Relaxed structures: P63mc ZnO(11-20) on Pnma Ca2GeO4(010)

2 cells of ZnO(11-20) on 1 of Ca2GeO4(010), with [0001] along [001]; the film is strained by +1.4% and +0.7% in the plane and −1.2% along its normal. The learned potential PET-MAD placed the film on the substrate, for up to three pairs of terminations. DFT then relaxed up to 6 Å on each side of the interface, with the rest of the substrate held and the rest of the film rigid, and the same atoms of each slab alone.

The interface (24 Ca, 12 Ge, 104 O and 56 Zn atoms), relaxed in r2SCAN+rVV10:
196
Lattice="5.2371 0 0 0 11.3542 0 0 0 56" pbc="T T F"
Ca 4.988 0.56 7.306
O 3.812 9.83 7.26
O 4.711 2.891 7.717
O 4.401 6.026 8.466
O 1.135 10.409 8.56
Ge 5.043 4.382 8.677
Ca 5.108 8.162 8.682
Ge 2.886 10.291 8.668
O 1.52 4.49 8.839
O 3.558 0.561 8.94
Ca 2.704 2.634 9.076
O 3.619 9.378 10.008
O 4.139 3.944 10.192
Ca 2.712 5.812 10.164
Ca 5.197 11.231 10.465
O 1.077 7.643 10.633
O 1.396 1.783 10.719
O 1.18 5.205 12.004
Ge 0.38 6.785 12.027
O 3.871 6.766 12.039
O 3.982 1.031 12.067
Ge 2.241 1.061 12.089
Ca 5.233 3.231 12.067
Ca 2.645 8.812 12.101
O 1.508 10.787 12.1
O 1.487 1.864 13.46
O 1.132 7.541 13.46
Ca 0 0 13.752
Ca 2.619 5.677 13.752
O 4.105 3.813 14.044
O 3.75 9.49 14.044
O 3.729 0.528 15.444
Ca 2.577 2.505 15.444
O 1.386 4.622 15.444
Ge 4.877 4.583 15.444
O 4.126 6.205 15.444
Ca 0.042 8.182 15.444
O 1.232 10.299 15.444
Ge 2.979 10.26 15.444
O 4.105 3.813 16.844
O 3.75 9.49 16.844
Ca 0 0 17.137
Ca 2.619 5.677 17.137
O 1.487 1.864 17.429
O 1.132 7.541 17.429
Ge 2.258 1.094 18.829
O 4.005 1.055 18.829
Ca 5.195 3.172 18.829
O 1.111 5.149 18.829
O 3.851 6.732 18.829
Ge 0.36 6.771 18.829
Ca 2.66 8.849 18.829
O 1.508 10.826 18.829
O 1.487 1.864 20.229
O 1.132 7.541 20.229
Ca 0 0 20.521
Ca 2.619 5.677 20.521
O 4.105 3.813 20.814
O 3.75 9.49 20.814
O 3.754 0.543 22.231
Ca 2.55 2.476 22.231
O 1.383 4.592 22.209
Ge 4.876 4.563 22.212
O 4.132 6.183 22.221
Ca 0.041 8.189 22.158
O 1.248 10.326 22.233
Ge 2.989 10.29 22.197
O 3.821 9.504 23.548
O 4.115 3.785 23.619
Ca 2.62 5.61 23.89
O 1.219 7.519 24.032
Ca 5.21 11.345 24.023
O 1.464 1.843 24.232
Ge 0.402 6.854 25.441
Ca 2.75 8.931 25.403
O 3.902 6.802 25.46
O 1.117 5.238 25.645
O 1.534 10.791 25.565
Ge 2.149 1.069 25.69
Ca 5.085 3.184 25.669
O 3.909 0.937 25.927
O 1.144 7.779 26.754
O 1.425 2.111 26.902
Ca 2.681 6.175 27.256
O 3.457 9.303 27.735
Zn 4.176 11.216 27.697
O 3.883 3.796 27.813
Zn 1.517 9.29 28.038
Zn 2.004 3.337 28.224
O 0.65 10.888 28.405
O 1.374 5.158 28.641
Zn 4.796 5.128 28.792
O 3.528 0.839 29.416
Zn 4.284 8.563 29.37
Zn 1.565 0.714 29.541
Zn 4.323 2.585 29.53
O 3.727 6.558 29.533
O 0.992 8.283 29.707
O 1.011 2.593 29.761
Zn 1.759 6.56 29.979
O 3.658 3.728 31.098
O 3.608 9.395 31.074
Zn 4.238 11.282 31.062
Zn 1.66 3.675 31.244
Zn 1.617 9.427 31.172
Zn 4.261 5.604 31.336
O 0.961 11.248 31.276
O 0.987 5.528 31.423
O 3.624 0.886 32.732
Zn 4.242 8.537 32.73
Zn 1.639 0.89 32.789
O 0.99 2.752 32.843
Zn 4.252 2.752 32.776
O 3.605 6.642 32.813
O 0.98 8.481 32.805
Zn 1.632 6.658 32.895
Zn 1.627 3.756 34.39
O 3.607 3.753 34.39
O 0.989 5.624 34.391
Zn 4.246 5.621 34.39
Zn 1.627 9.434 34.39
O 3.607 9.43 34.39
O 0.989 11.301 34.391
Zn 4.246 11.298 34.39
Zn 1.627 0.918 35.987
O 3.607 0.915 35.987
O 0.989 2.786 35.988
Zn 4.246 2.783 35.987
Zn 1.627 6.595 35.987
O 3.607 6.592 35.987
O 0.989 8.463 35.988
Zn 4.246 8.46 35.987
Zn 1.627 3.756 37.585
O 3.607 3.753 37.584
O 0.989 5.624 37.585
Zn 4.246 5.621 37.584
Zn 1.627 9.434 37.585
O 3.607 9.43 37.584
O 0.989 11.301 37.585
Zn 4.246 11.298 37.584
Zn 1.627 0.918 39.182
O 3.607 0.915 39.181
O 0.989 2.786 39.182
Zn 4.246 2.783 39.182
Zn 1.627 6.595 39.182
O 3.607 6.592 39.181
O 0.989 8.463 39.182
Zn 4.246 8.46 39.182
Zn 1.627 3.756 40.779
O 3.607 3.753 40.778
O 0.989 5.624 40.779
Zn 4.246 5.621 40.779
Zn 1.627 9.434 40.779
O 3.607 9.43 40.778
O 0.989 11.301 40.779
Zn 4.246 11.298 40.779
Zn 1.627 0.918 42.376
O 3.607 0.915 42.376
O 0.989 2.786 42.376
Zn 4.246 2.783 42.376
Zn 1.627 6.595 42.376
O 3.607 6.592 42.376
O 0.989 8.463 42.376
Zn 4.246 8.46 42.376
Zn 1.627 3.756 43.973
O 3.607 3.753 43.973
O 0.989 5.624 43.973
Zn 4.246 5.621 43.973
Zn 1.627 9.434 43.973
O 3.607 9.43 43.973
O 0.989 11.301 43.973
Zn 4.246 11.298 43.973
Zn 1.638 0.932 45.54
Zn 4.257 2.769 45.541
Zn 1.638 6.609 45.54
Zn 4.257 8.447 45.541
O 3.619 0.904 45.573
O 1 2.799 45.574
O 3.619 6.581 45.573
O 1 8.476 45.574
O 3.606 3.736 47.156
Zn 1.63 3.796 47.209
O 0.987 5.648 47.158
Zn 4.249 5.587 47.211
O 3.606 9.413 47.156
Zn 1.63 9.473 47.209
O 0.987 11.325 47.158
Zn 4.249 11.264 47.211
Zn 1.762 1.144 48.498
Zn 4.384 2.565 48.499
Zn 1.762 6.821 48.498
Zn 4.384 8.242 48.499
O 3.589 0.892 48.743
O 0.972 2.82 48.745
O 3.589 6.569 48.743
O 0.972 8.497 48.745

The strained slab of P63mc ZnO(11-20) alone (56 O and 56 Zn atoms), relaxed in r2SCAN+rVV10:
112
Lattice="5.2371 0 0 0 11.3542 0 0 0 34.56" pbc="T T F"
O 3.581 3.726 6.922
O 0.961 5.651 6.923
O 3.581 9.403 6.922
O 0.961 11.329 6.923
Zn 1.754 3.978 7.169
Zn 4.373 5.401 7.172
Zn 1.754 9.655 7.169
Zn 4.373 11.078 7.172
O 3.596 0.897 8.513
Zn 1.618 0.954 8.455
Zn 4.238 2.747 8.455
O 0.977 2.805 8.51
Zn 1.618 6.631 8.455
O 3.596 6.574 8.513
Zn 4.238 8.424 8.455
O 0.977 8.482 8.51
O 3.609 3.743 10.091
Zn 1.626 3.766 10.128
O 0.99 5.634 10.09
Zn 4.244 5.608 10.129
Zn 1.626 9.443 10.128
O 3.609 9.42 10.091
O 0.99 11.311 10.09
Zn 4.244 11.286 10.129
Zn 1.618 0.915 11.688
O 3.602 0.918 11.7
O 0.983 2.78 11.699
Zn 4.237 2.781 11.687
Zn 1.618 6.592 11.688
O 3.602 6.595 11.7
O 0.983 8.457 11.699
Zn 4.237 8.458 11.687
Zn 1.623 3.754 13.284
O 3.603 3.751 13.284
O 0.985 5.622 13.285
Zn 4.242 5.619 13.284
Zn 1.623 9.431 13.284
O 3.603 9.428 13.284
O 0.985 11.299 13.285
Zn 4.242 11.296 13.284
Zn 1.623 0.916 14.881
O 3.603 0.913 14.881
O 0.985 2.784 14.882
Zn 4.242 2.78 14.881
Zn 1.623 6.593 14.881
O 3.603 6.59 14.881
O 0.985 8.461 14.882
Zn 4.242 8.457 14.881
Zn 1.623 3.754 16.478
O 3.603 3.751 16.478
O 0.985 5.622 16.479
Zn 4.242 5.619 16.478
Zn 1.623 9.431 16.478
O 3.603 9.428 16.478
O 0.985 11.299 16.479
Zn 4.242 11.296 16.478
Zn 1.623 0.916 18.076
O 3.603 0.913 18.075
O 0.985 2.784 18.076
Zn 4.242 2.78 18.075
Zn 1.623 6.593 18.076
O 3.603 6.59 18.075
O 0.985 8.461 18.076
Zn 4.242 8.457 18.075
Zn 1.623 3.754 19.673
O 3.603 3.751 19.672
O 0.985 5.622 19.673
Zn 4.242 5.619 19.672
Zn 1.623 9.431 19.673
O 3.603 9.428 19.672
O 0.985 11.299 19.673
Zn 4.242 11.296 19.672
Zn 1.623 0.916 21.27
O 3.603 0.913 21.269
O 0.985 2.784 21.27
Zn 4.242 2.78 21.27
Zn 1.623 6.593 21.27
O 3.603 6.59 21.269
O 0.985 8.461 21.27
Zn 4.242 8.457 21.27
Zn 1.623 3.754 22.867
O 3.603 3.751 22.866
O 0.985 5.622 22.867
Zn 4.242 5.619 22.867
Zn 1.623 9.431 22.867
O 3.603 9.428 22.866
O 0.985 11.299 22.867
Zn 4.242 11.296 22.867
Zn 1.634 0.93 24.434
Zn 4.253 2.767 24.435
Zn 1.634 6.607 24.434
Zn 4.253 8.444 24.435
O 3.615 0.902 24.467
O 0.996 2.797 24.468
O 3.615 6.579 24.467
O 0.996 8.474 24.468
O 3.602 3.734 26.05
Zn 1.626 3.794 26.102
O 0.983 5.646 26.052
Zn 4.245 5.585 26.104
O 3.602 9.411 26.05
Zn 1.626 9.471 26.102
O 0.983 11.323 26.052
Zn 4.245 11.262 26.104
Zn 1.758 1.142 27.391
Zn 4.38 2.563 27.393
Zn 1.758 6.819 27.391
Zn 4.38 8.24 27.393
O 3.585 0.89 27.637
O 0.968 2.818 27.638
O 3.585 6.567 27.637
O 0.968 8.495 27.638
